Relaxed structures: Fm-3m Cu(111) on Pnma Zr3N4(100)

13 cells of Cu(111) on 2 of Zr3N4(100), with [2-31] along [010]; the film is strained by +4.1% and −5.0% in the plane and +0.4% along its normal. The learned potential PET-MAD placed the film on the substrate, for up to three pairs of terminations. DFT then relaxed up to 6 Å on each side of the interface, with the rest of the substrate held and the rest of the film rigid, and the same atoms of each slab alone.

The interface (Cu78N80Zr60), relaxed in r2SCAN+rVV10:
218
Lattice="-6.5588 0 0 -3.2794 -10.8134 0 0 0 50.4" pbc="T T F"
N -7.383 -7.939 7.471
N -4.103 -7.939 7.471
Zr -5.744 -6.802 7.764
Zr -2.465 -6.802 7.764
N -7.379 -10.62 7.893
N -4.1 -10.62 7.893
N -7.379 -5.146 8.403
N -4.1 -5.146 8.403
Zr -5.741 -0.826 8.475
Zr -2.462 -0.826 8.475
Zr -5.742 -3.958 9.202
Zr -2.463 -3.958 9.202
N -4.097 -2.359 9.243
N -0.818 -2.359 9.243
Zr -7.382 -9.07 9.311
Zr -4.102 -9.07 9.311
N -5.742 -7.609 9.659
N -2.462 -7.609 9.659
N -9.021 -10.643 10.341
N -5.742 -10.643 10.341
Zr -7.379 -6.441 10.862
Zr -4.1 -6.441 10.862
N -5.74 -5.042 10.873
N -2.46 -5.042 10.873
Zr -4.099 -1.361 11.231
Zr -0.819 -1.361 11.231
N -7.381 -8.385 11.805
N -4.101 -8.385 11.805
N -5.738 -2.416 11.948
N -2.459 -2.416 11.948
Zr -9.018 -9.468 12.525
Zr -5.739 -9.468 12.525
N -7.379 -5.709 12.856
N -4.099 -5.709 12.856
Zr -5.739 -4.395 12.898
Zr -2.46 -4.395 12.898
N -4.099 -0.197 13.252
N -0.82 -0.197 13.252
Zr -5.739 -1.597 14.111
Zr -2.46 -1.597 14.111
N -7.379 -3.086 14.164
N -4.099 -3.086 14.164
N -9.018 -8.492 14.421
N -5.739 -8.492 14.421
Zr -7.379 -7.004 14.473
Zr -4.099 -7.004 14.473
N -5.739 -5.604 15.333
N -2.46 -5.604 15.333
Zr -7.379 -9.802 15.686
Zr -4.099 -9.802 15.686
N -5.739 -0.302 15.728
N -2.46 -0.302 15.728
Zr -7.379 -4.061 16.059
Zr -4.099 -4.061 16.059
N -7.379 -7.849 16.684
N -4.099 -7.849 16.684
N -5.739 -2.964 16.783
N -2.46 -2.964 16.783
Zr -5.739 -6.752 17.408
Zr -2.46 -6.752 17.408
N -7.379 -10.511 17.738
N -4.099 -10.511 17.738
Zr -5.739 -1.012 17.78
Zr -2.46 -1.012 17.78
N -7.379 -5.21 18.134
N -4.099 -5.21 18.134
Zr -5.739 -3.809 18.994
Zr -2.46 -3.809 18.994
N -4.099 -2.321 19.046
N -0.82 -2.321 19.046
N -5.739 -7.728 19.303
N -2.46 -7.728 19.303
Zr -7.379 -9.216 19.355
Zr -4.099 -9.216 19.355
N -9.018 -10.616 20.215
N -5.739 -10.616 20.215
Zr -7.379 -6.418 20.569
Zr -4.099 -6.418 20.569
N -5.739 -5.105 20.611
N -2.46 -5.105 20.611
Zr -4.099 -1.345 20.941
Zr -0.82 -1.345 20.941
N -7.379 -8.371 21.566
N -4.099 -8.371 21.566
N -5.739 -2.443 21.665
N -2.46 -2.443 21.665
Zr -9.018 -9.468 22.29
Zr -5.739 -9.468 22.29
N -7.379 -5.709 22.62
N -4.099 -5.709 22.62
Zr -5.739 -4.395 22.662
Zr -2.46 -4.395 22.662
N -4.099 -0.197 23.016
N -0.82 -0.197 23.016
N -7.379 -3.086 23.928
N -4.099 -3.086 23.928
Zr -5.739 -1.597 23.876
Zr -2.46 -1.597 23.876
N -9.018 -8.492 24.185
N -5.739 -8.492 24.185
Zr -7.379 -7.004 24.238
Zr -4.099 -7.004 24.238
N -5.739 -5.604 25.097
N -2.46 -5.604 25.097
Zr -7.379 -9.802 25.451
Zr -4.099 -9.802 25.451
N -5.739 -0.302 25.493
N -2.46 -0.302 25.493
Zr -7.37 -4.047 25.831
Zr -4.109 -4.05 25.825
N -7.374 -7.841 26.48
N -4.112 -7.843 26.486
N -2.463 -2.984 26.537
N -5.735 -2.98 26.595
Zr -2.457 -6.771 27.18
Zr -5.747 -6.734 27.214
N -7.382 -10.473 27.437
N -4.086 -10.481 27.433
Zr -5.73 -0.993 27.517
Zr -2.457 -1.002 27.541
N -7.407 -5.24 28.008
N -4.1 -5.238 28.014
Zr -2.457 -3.846 28.746
N -0.863 -2.305 28.746
N -4.034 -2.289 28.778
Zr -4.102 -9.278 29.045
Zr -5.734 -3.677 28.979
Zr -7.365 -9.278 29.06
N -5.742 -7.711 29.151
N -2.463 -7.7 29.165
N -9.007 -10.627 29.71
N -5.729 -10.624 29.652
Zr -4.117 -6.306 30.114
Zr -7.442 -6.307 30.203
N -5.773 -5.137 30.489
N -2.519 -5.004 30.492
Zr -0.769 -1.219 30.507
Zr -4.064 -1.212 30.571
N -5.716 -2.463 31.029
N -2.376 -2.015 31.586
Cu -5.591 -4.139 32.257
Cu -3.195 -4.988 32.498
Cu -9.42 -9.935 32.638
Cu -5.094 -9.031 32.649
Cu -7.36 -8.186 32.615
Cu -3.091 -7.474 32.67
Cu -5.343 -6.614 32.679
Cu -1.295 -3.261 32.76
Cu -7.567 -5.768 32.912
Cu -5.845 -1.611 32.865
Cu -7.17 -10.59 32.974
Cu -3.62 -2.528 32.97
Cu -1.658 -0.662 32.965
Cu -4.672 -5.244 34.596
Cu -4.187 -10.235 34.818
Cu -8.71 -8.644 34.75
Cu -4.431 -7.753 34.788
Cu -6.697 -6.954 34.832
Cu -2.453 -6.16 34.809
Cu -6.934 -4.414 34.772
Cu -2.678 -3.693 34.834
Cu -6.413 -9.395 34.861
Cu -5.001 -2.827 34.865
Cu -0.722 -1.956 34.886
Cu -3.006 -1.136 34.947
Cu -5.267 -0.331 34.86
Cu -3.556 -9.004 36.85
Cu -6.066 -5.671 36.822
Cu -5.581 -10.668 36.896
Cu -7.856 -9.858 36.86
Cu -5.822 -8.166 36.89
Cu -8.104 -7.364 36.855
Cu -3.82 -6.515 36.854
Cu -1.793 -4.882 36.86
Cu -4.087 -4.055 36.855
Cu -6.365 -3.204 36.896
Cu -2.085 -2.389 36.905
Cu -4.362 -1.548 36.919
Cu -6.615 -0.692 36.899
Cu -9.253 -10.252 38.932
Cu -4.964 -9.42 38.932
Cu -7.234 -8.588 38.932
Cu -2.946 -7.756 38.932
Cu -5.216 -6.925 38.932
Cu -7.487 -6.093 38.932
Cu -3.198 -5.261 38.932
Cu -5.469 -4.429 38.932
Cu -1.18 -3.597 38.932
Cu -3.45 -2.766 38.932
Cu -5.721 -1.934 38.932
Cu -1.432 -1.102 38.932
Cu -3.703 -0.27 38.932
Cu -4.086 -10.634 40.97
Cu -6.357 -9.802 40.97
Cu -8.627 -8.97 40.97
Cu -4.339 -8.138 40.97
Cu -6.609 -7.307 40.97
Cu -2.321 -6.475 40.97
Cu -4.591 -5.643 40.97
Cu -6.861 -4.811 40.97
Cu -2.573 -3.979 40.97
Cu -4.843 -3.148 40.97
Cu -7.114 -2.316 40.97
Cu -2.825 -1.484 40.97
Cu -5.095 -0.652 40.97
Cu -7.753 -10.184 43.001
Cu -3.464 -9.353 43.001
Cu -5.734 -8.521 43.001
Cu -8.005 -7.689 43.001
Cu -3.716 -6.857 43.001
Cu -5.987 -6.026 43.001
Cu -1.698 -5.194 43.001
Cu -3.969 -4.362 43.001
Cu -6.239 -3.53 43.001
Cu -1.951 -2.698 43.001
Cu -4.221 -1.867 43.001
Cu -6.491 -1.035 43.001
Cu -2.203 -0.203 43.001

The strained slab of Fm-3m Cu(111) alone (Cu78), relaxed in r2SCAN+rVV10:
78
Lattice="-6.5588 0 0 -3.2794 -10.8134 0 0 0 24" pbc="T T F"
Cu -7.101 -10.713 6.88
Cu -9.371 -9.882 6.879
Cu -5.083 -9.05 6.879
Cu -7.353 -8.218 6.879
Cu -3.065 -7.386 6.879
Cu -5.335 -6.555 6.879
Cu -7.605 -5.723 6.879
Cu -3.317 -4.891 6.879
Cu -5.587 -4.059 6.879
Cu -1.299 -3.227 6.879
Cu -3.569 -2.395 6.88
Cu -5.84 -1.564 6.879
Cu -1.552 -0.733 6.879
Cu -4.2 -10.267 8.917
Cu -6.47 -9.434 8.918
Cu -8.741 -8.603 8.917
Cu -4.452 -7.771 8.918
Cu -6.723 -6.939 8.918
Cu -2.434 -6.108 8.917
Cu -4.705 -5.276 8.917
Cu -6.975 -4.444 8.917
Cu -2.687 -3.612 8.918
Cu -4.957 -2.78 8.918
Cu -0.669 -1.948 8.918
Cu -2.939 -1.116 8.918
Cu -5.21 -0.285 8.917
Cu -5.59 -10.661 10.965
Cu -7.861 -9.83 10.965
Cu -3.572 -8.997 10.964
Cu -5.843 -8.165 10.965
Cu -8.113 -7.334 10.965
Cu -3.825 -6.502 10.965
Cu -6.095 -5.67 10.965
Cu -1.807 -4.839 10.965
Cu -4.078 -4.007 10.965
Cu -6.348 -3.175 10.965
Cu -2.059 -2.343 10.965
Cu -4.33 -1.512 10.965
Cu -6.6 -0.679 10.965
Cu -9.246 -10.22 13.016
Cu -4.957 -9.388 13.016
Cu -7.228 -8.556 13.016
Cu -2.939 -7.724 13.016
Cu -5.21 -6.893 13.016
Cu -7.48 -6.061 13.016
Cu -3.192 -5.229 13.016
Cu -5.462 -4.397 13.016
Cu -1.174 -3.565 13.016
Cu -3.444 -2.734 13.016
Cu -5.714 -1.902 13.016
Cu -1.426 -1.07 13.016
Cu -3.696 -0.238 13.016
Cu -4.08 -10.602 15.053
Cu -6.35 -9.77 15.053
Cu -8.62 -8.938 15.053
Cu -4.332 -8.106 15.053
Cu -6.602 -7.275 15.053
Cu -2.314 -6.443 15.053
Cu -4.584 -5.611 15.053
Cu -6.855 -4.779 15.053
Cu -2.566 -3.947 15.053
Cu -4.837 -3.116 15.053
Cu -7.107 -2.284 15.053
Cu -2.818 -1.452 15.053
Cu -5.089 -0.62 15.053
Cu -7.746 -10.152 17.085
Cu -3.458 -9.321 17.085
Cu -5.728 -8.489 17.085
Cu -7.998 -7.657 17.085
Cu -3.71 -6.825 17.085
Cu -5.98 -5.994 17.085
Cu -1.692 -5.162 17.085
Cu -3.962 -4.33 17.085
Cu -6.232 -3.498 17.085
Cu -1.944 -2.666 17.085
Cu -4.214 -1.835 17.085
Cu -6.485 -1.003 17.085
Cu -2.196 -0.171 17.085

The interface (Cu78N80Zr60), relaxed in r2SCAN+rVV10:
218
Lattice="-6.5588 0 0 -3.2794 -10.8134 0 0 0 50.4" pbc="T T F"
N -7.382 -2.92 7.109
N -4.103 -2.92 7.109
Zr -5.742 -1.893 7.58
Zr -2.462 -1.893 7.58
N -9.002 -10.595 7.962
N -5.723 -10.595 7.962
N -5.74 -5.53 8.536
N -2.46 -5.53 8.536
Zr -7.365 -9.704 8.781
Zr -4.085 -9.704 8.781
Zr -7.38 -4.304 8.783
Zr -4.1 -4.304 8.783
N -5.742 -2.717 9.521
N -2.462 -2.717 9.521
N -7.384 -8.001 9.869
N -4.104 -8.001 9.869
Zr -5.744 -6.728 10.213
Zr -2.465 -6.728 10.213
N -7.37 -10.648 10.586
N -4.091 -10.648 10.586
Zr -5.73 -1.113 10.874
Zr -2.451 -1.113 10.874
N -7.381 -5.155 11.016
N -4.102 -5.155 11.016
Zr -5.743 -3.918 11.851
Zr -2.464 -3.918 11.851
N -4.101 -2.357 11.961
N -0.822 -2.357 11.961
Zr -7.378 -9.137 12.194
Zr -4.099 -9.137 12.194
N -5.74 -7.678 12.259
N -2.46 -7.678 12.259
N -9.018 -10.616 13.11
N -5.739 -10.616 13.11
Zr -7.379 -6.418 13.464
Zr -4.099 -6.418 13.464
N -5.739 -5.105 13.506
N -2.46 -5.105 13.506
Zr -4.099 -1.345 13.836
Zr -0.82 -1.345 13.836
N -7.379 -8.371 14.461
N -4.099 -8.371 14.461
N -5.739 -2.443 14.56
N -2.46 -2.443 14.56
Zr -9.018 -9.468 15.185
Zr -5.739 -9.468 15.185
N -7.379 -5.709 15.516
N -4.099 -5.709 15.516
Zr -5.739 -4.395 15.557
Zr -2.46 -4.395 15.557
N -4.099 -0.197 15.911
N -0.82 -0.197 15.911
N -7.379 -3.086 16.823
N -4.099 -3.086 16.823
Zr -5.739 -1.597 16.771
Zr -2.46 -1.597 16.771
N -9.018 -8.492 17.08
N -5.739 -8.492 17.08
Zr -7.379 -7.004 17.133
Zr -4.099 -7.004 17.133
N -5.739 -5.604 17.992
N -2.46 -5.604 17.992
Zr -7.379 -9.802 18.346
Zr -4.099 -9.802 18.346
N -5.739 -0.302 18.388
N -2.46 -0.302 18.388
Zr -7.379 -4.061 18.719
Zr -4.099 -4.061 18.719
N -7.379 -7.849 19.343
N -4.099 -7.849 19.343
N -5.739 -2.964 19.443
N -2.46 -2.964 19.443
Zr -5.739 -6.752 20.067
Zr -2.46 -6.752 20.067
N -7.379 -10.511 20.398
N -4.099 -10.511 20.398
Zr -5.739 -1.012 20.44
Zr -2.46 -1.012 20.44
N -7.379 -5.21 20.793
N -4.099 -5.21 20.793
Zr -5.739 -3.809 21.653
Zr -2.46 -3.809 21.653
N -4.099 -2.321 21.706
N -0.82 -2.321 21.706
Zr -7.379 -9.216 22.015
Zr -4.099 -9.216 22.015
N -5.739 -7.728 21.963
N -2.46 -7.728 21.963
N -9.018 -10.616 22.875
N -5.739 -10.616 22.875
Zr -7.379 -6.418 23.228
Zr -4.099 -6.418 23.228
N -5.739 -5.105 23.27
N -2.46 -5.105 23.27
Zr -4.099 -1.345 23.601
Zr -0.82 -1.345 23.601
N -7.379 -8.371 24.226
N -4.099 -8.371 24.226
N -5.739 -2.443 24.325
N -2.46 -2.443 24.325
Zr -9.018 -9.468 24.95
Zr -5.739 -9.468 24.95
N -7.379 -5.709 25.28
N -4.099 -5.709 25.28
Zr -5.739 -4.395 25.322
Zr -2.46 -4.395 25.322
N -4.099 -0.197 25.676
N -0.82 -0.197 25.676
N -7.382 -3.118 26.52
N -4.101 -3.118 26.521
Zr -5.741 -1.636 26.563
Zr -2.46 -1.635 26.558
N -9.021 -8.432 26.842
N -5.742 -8.435 26.843
Zr -7.384 -6.944 26.922
Zr -4.103 -6.937 26.93
N -5.75 -5.575 27.78
N -2.462 -5.559 27.762
Zr -7.368 -9.783 28.007
Zr -4.09 -9.776 27.997
N -5.733 -0.209 28.083
N -2.444 -0.214 28.087
Zr -7.385 -3.938 28.51
Zr -4.108 -3.925 28.514
N -5.751 -2.726 28.925
N -2.464 -2.734 28.942
N -7.389 -7.904 29.212
N -4.104 -7.862 29.184
Zr -5.755 -6.379 29.864
Zr -2.466 -6.357 29.86
N -7.364 -10.652 30.127
N -4.083 -10.601 30.129
Zr -5.732 -1.053 30.098
Zr -2.441 -1.051 30.092
N -7.371 -5.148 30.32
N -4.117 -5.139 30.32
Zr -7.414 -8.82 31.095
Zr -4.087 -8.768 31.051
N -5.775 -7.715 31.735
N -2.456 -7.565 31.658
Cu -4.667 -4.135 31.862
Cu -7.16 -4.779 32.202
Cu -6.939 -2.402 32.673
Cu -4.599 -1.908 32.923
Cu -2.66 -5.929 32.998
Cu -2.598 -3.379 32.975
Cu -5.045 -6.345 33.072
Cu -2.333 -0.919 33.061
Cu -0.045 -0.056 33.068
Cu -5.385 -9.216 33.287
Cu -7.186 -7.285 33.332
Cu -7.59 -10.307 33.366
Cu -2.793 -8.483 33.388
Cu -5.817 -4.008 34.16
Cu -1.583 -4.658 34.871
Cu -1.507 -2.204 35.038
Cu -3.935 -5.46 35.08
Cu -3.793 -3.034 35.12
Cu -5.812 -1.452 35.062
Cu -4.61 -10.485 35.155
Cu -4.356 -7.929 35.18
Cu -6.249 -6.23 35.245
Cu -8.91 -9.73 35.317
Cu -6.679 -8.806 35.268
Cu -8.582 -7.104 35.271
Cu -3.541 -0.607 35.272
Cu -3.068 -4.271 37.141
Cu -7.358 -3.44 37.077
Cu -0.607 -0.941 37.148
Cu -5.943 -10.101 37.235
Cu -3.709 -9.236 37.244
Cu -5.704 -7.576 37.243
Cu -3.429 -6.731 37.229
Cu -7.681 -5.884 37.216
Cu -5.373 -5.034 37.163
Cu -5.119 -2.595 37.175
Cu -2.831 -1.816 37.225
Cu -7.991 -8.419 37.279
Cu -4.918 -0.132 37.257
Cu -9.584 -10.529 39.269
Cu -7.313 -9.697 39.269
Cu -5.043 -8.866 39.269
Cu -2.773 -8.034 39.269
Cu -7.061 -7.202 39.269
Cu -4.791 -6.37 39.269
Cu -2.52 -5.538 39.269
Cu -6.809 -4.707 39.269
Cu -4.538 -3.875 39.269
Cu -2.268 -3.043 39.269
Cu -6.557 -2.211 39.269
Cu -4.286 -1.379 39.269
Cu -2.016 -0.548 39.269
Cu -4.418 -10.147 41.307
Cu -8.706 -9.315 41.307
Cu -6.436 -8.484 41.307
Cu -4.165 -7.652 41.307
Cu -8.454 -6.82 41.307
Cu -6.183 -5.988 41.307
Cu -3.913 -5.156 41.307
Cu -1.643 -4.325 41.307
Cu -5.931 -3.493 41.307
Cu -3.661 -2.661 41.307
Cu -1.39 -1.829 41.307
Cu -5.679 -0.997 41.307
Cu -3.408 -0.166 41.307
Cu -8.084 -10.597 43.338
Cu -5.813 -9.765 43.338
Cu -3.543 -8.933 43.338
Cu -7.831 -8.101 43.338
Cu -5.561 -7.269 43.338
Cu -3.291 -6.438 43.338
Cu -7.579 -5.606 43.338
Cu -5.309 -4.774 43.338
Cu -3.038 -3.942 43.338
Cu -7.327 -3.11 43.338
Cu -5.057 -2.279 43.338
Cu -2.786 -1.447 43.338
Cu -0.516 -0.615 43.338

The interface (Cu78N80Zr60), relaxed in r2SCAN+rVV10:
218
Lattice="-6.5588 0 0 -3.2794 -10.8134 0 0 0 50.4" pbc="T T F"
N -9.015 -8.363 7.22
N -5.735 -8.363 7.22
Zr -7.379 -7.085 7.487
Zr -4.099 -7.085 7.487
N -5.735 -5.548 8.194
N -2.455 -5.548 8.194
Zr -7.389 -9.865 8.428
Zr -4.109 -9.865 8.428
N -5.748 -0.284 8.441
N -2.469 -0.284 8.441
Zr -7.379 -4.199 9.069
Zr -4.099 -4.199 9.069
N -7.376 -7.814 9.465
N -4.096 -7.814 9.465
N -5.738 -3.023 9.648
N -2.459 -3.023 9.648
Zr -5.736 -6.785 10.287
Zr -2.457 -6.785 10.287
Zr -5.744 -0.979 10.389
Zr -2.465 -0.979 10.389
N -7.385 -10.477 10.517
N -4.105 -10.477 10.517
N -7.379 -5.196 10.903
N -4.099 -5.196 10.903
Zr -5.741 -3.709 11.847
Zr -2.461 -3.709 11.847
N -4.1 -2.324 11.881
N -0.82 -2.324 11.881
N -5.737 -7.746 12.127
N -2.458 -7.746 12.127
Zr -7.378 -9.28 12.223
Zr -4.098 -9.28 12.223
N -9.018 -10.616 13.046
N -5.739 -10.616 13.046
Zr -7.379 -6.418 13.4
Zr -4.099 -6.418 13.4
N -5.739 -5.105 13.442
N -2.46 -5.105 13.442
Zr -4.099 -1.345 13.772
Zr -0.82 -1.345 13.772
N -7.379 -8.371 14.397
N -4.099 -8.371 14.397
N -5.739 -2.443 14.496
N -2.46 -2.443 14.496
Zr -9.018 -9.468 15.121
Zr -5.739 -9.468 15.121
N -7.379 -5.709 15.452
N -4.099 -5.709 15.452
Zr -5.739 -4.395 15.494
Zr -2.46 -4.395 15.494
N -4.099 -0.197 15.847
N -0.82 -0.197 15.847
Zr -5.739 -1.597 16.707
Zr -2.46 -1.597 16.707
N -7.379 -3.086 16.759
N -4.099 -3.086 16.759
N -9.018 -8.492 17.017
N -5.739 -8.492 17.017
Zr -7.379 -7.004 17.069
Zr -4.099 -7.004 17.069
N -5.739 -5.604 17.929
N -2.46 -5.604 17.929
Zr -7.379 -9.802 18.282
Zr -4.099 -9.802 18.282
N -5.739 -0.302 18.324
N -2.46 -0.302 18.324
Zr -7.379 -4.061 18.655
Zr -4.099 -4.061 18.655
N -7.379 -7.849 19.279
N -4.099 -7.849 19.279
N -5.739 -2.964 19.379
N -2.46 -2.964 19.379
Zr -5.739 -6.752 20.003
Zr -2.46 -6.752 20.003
N -7.379 -10.511 20.334
N -4.099 -10.511 20.334
Zr -5.739 -1.012 20.376
Zr -2.46 -1.012 20.376
N -7.379 -5.21 20.73
N -4.099 -5.21 20.73
Zr -5.739 -3.809 21.589
Zr -2.46 -3.809 21.589
N -4.099 -2.321 21.642
N -0.82 -2.321 21.642
N -5.739 -7.728 21.899
N -2.46 -7.728 21.899
Zr -7.379 -9.216 21.951
Zr -4.099 -9.216 21.951
N -9.018 -10.616 22.811
N -5.739 -10.616 22.811
Zr -7.379 -6.418 23.165
Zr -4.099 -6.418 23.165
N -5.739 -5.105 23.206
N -2.46 -5.105 23.206
Zr -4.099 -1.345 23.537
Zr -0.82 -1.345 23.537
N -7.379 -8.371 24.162
N -4.099 -8.371 24.162
N -5.739 -2.443 24.261
N -2.46 -2.443 24.261
Zr -9.018 -9.468 24.886
Zr -5.739 -9.468 24.886
N -7.379 -5.709 25.216
N -4.099 -5.709 25.216
Zr -5.739 -4.395 25.258
Zr -2.46 -4.395 25.258
N -4.099 -0.197 25.612
N -0.82 -0.197 25.612
N -7.372 -3.065 26.47
N -4.098 -3.074 26.479
Zr -5.743 -1.554 26.474
Zr -2.458 -1.569 26.488
N -9.016 -8.494 26.786
N -5.731 -8.489 26.782
Zr -7.37 -7.072 26.793
Zr -4.092 -7.07 26.795
N -5.731 -5.63 27.716
N -2.449 -5.638 27.712
N -5.801 -0.274 28.127
N -2.48 -0.257 28.115
Zr -7.418 -9.795 28.193
Zr -4.134 -9.776 28.223
Zr -7.345 -4.089 28.296
Zr -4.093 -4.088 28.312
N -7.363 -7.794 29.03
N -4.093 -7.783 29.029
N -2.453 -2.94 29.032
N -5.708 -2.955 29.077
Zr -5.737 -6.725 29.713
Zr -2.444 -6.713 29.684
Zr -2.512 -0.923 30.144
N -7.43 -10.486 30.188
Zr -5.779 -0.921 30.172
N -4.157 -10.482 30.297
N -7.362 -5.158 30.29
N -4.072 -5.179 30.353
Zr -2.391 -3.797 30.986
Zr -5.729 -3.809 31.076
N -0.791 -2.343 31.309
N -4.085 -2.327 31.479
Cu -3.923 -5.91 32.331
Cu -4.322 -10.783 32.47
Cu -6.349 -9.242 32.783
Cu -4.101 -8.334 32.807
Cu -8.384 -7.591 32.83
Cu -8.6 -10.053 32.886
Cu -6.106 -6.805 32.948
Cu -3.354 -0.95 32.928
Cu -5.633 -1.733 33.08
Cu -1.718 -5.195 33.22
Cu -3.755 -3.448 33.232
Cu -1.299 -2.604 33.183
Cu -5.984 -4.452 33.508
Cu -5.684 -10.54 34.829
Cu -3.43 -9.672 34.887
Cu -7.698 -8.843 34.926
Cu -3.16 -7.147 34.872
Cu -5.409 -8.096 34.988
Cu -4.716 -0.502 35.029
Cu -7.416 -6.386 35.094
Cu -3.03 -4.663 35.14
Cu -2.756 -2.164 35.126
Cu -0.452 -1.3 35.068
Cu -5.133 -5.678 35.209
Cu -5.069 -2.999 35.222
Cu -7.373 -3.816 35.253
Cu -7.096 -10.121 37.04
Cu -4.818 -9.336 37.047
Cu -9.109 -8.462 37.01
Cu -6.827 -7.663 37.096
Cu -4.548 -6.88 37.146
Cu -2.324 -5.98 37.091
Cu -4.129 -1.779 37.149
Cu -1.844 -0.95 37.1
Cu -6.112 -0.114 37.094
Cu -6.622 -5.151 37.155
Cu -4.377 -4.324 37.175
Cu -2.143 -3.458 37.2
Cu -6.422 -2.608 37.184
Cu -4.232 -10.58 39.182
Cu -8.521 -9.748 39.182
Cu -6.25 -8.916 39.182
Cu -3.98 -8.084 39.182
Cu -8.268 -7.252 39.182
Cu -5.998 -6.421 39.182
Cu -3.728 -5.589 39.182
Cu -1.457 -4.757 39.182
Cu -5.746 -3.925 39.182
Cu -3.475 -3.094 39.182
Cu -1.205 -2.262 39.182
Cu -5.493 -1.43 39.182
Cu -3.223 -0.598 39.182
Cu -5.625 -10.198 41.219
Cu -3.354 -9.366 41.219
Cu -7.643 -8.534 41.219
Cu -5.372 -7.702 41.219
Cu -3.102 -6.87 41.219
Cu -7.391 -6.039 41.219
Cu -5.12 -5.207 41.219
Cu -2.85 -4.375 41.219
Cu -7.138 -3.543 41.219
Cu -4.868 -2.712 41.219
Cu -2.598 -1.88 41.219
Cu -0.327 -1.048 41.219
Cu -4.616 -0.216 41.219
Cu -9.291 -10.647 43.251
Cu -7.021 -9.815 43.251
Cu -4.75 -8.983 43.251
Cu -2.48 -8.152 43.251
Cu -6.768 -7.32 43.251
Cu -4.498 -6.488 43.251
Cu -2.228 -5.656 43.251
Cu -6.516 -4.824 43.251
Cu -4.246 -3.993 43.251
Cu -1.975 -3.161 43.251
Cu -6.264 -2.329 43.251
Cu -3.993 -1.497 43.251
Cu -1.723 -0.665 43.251
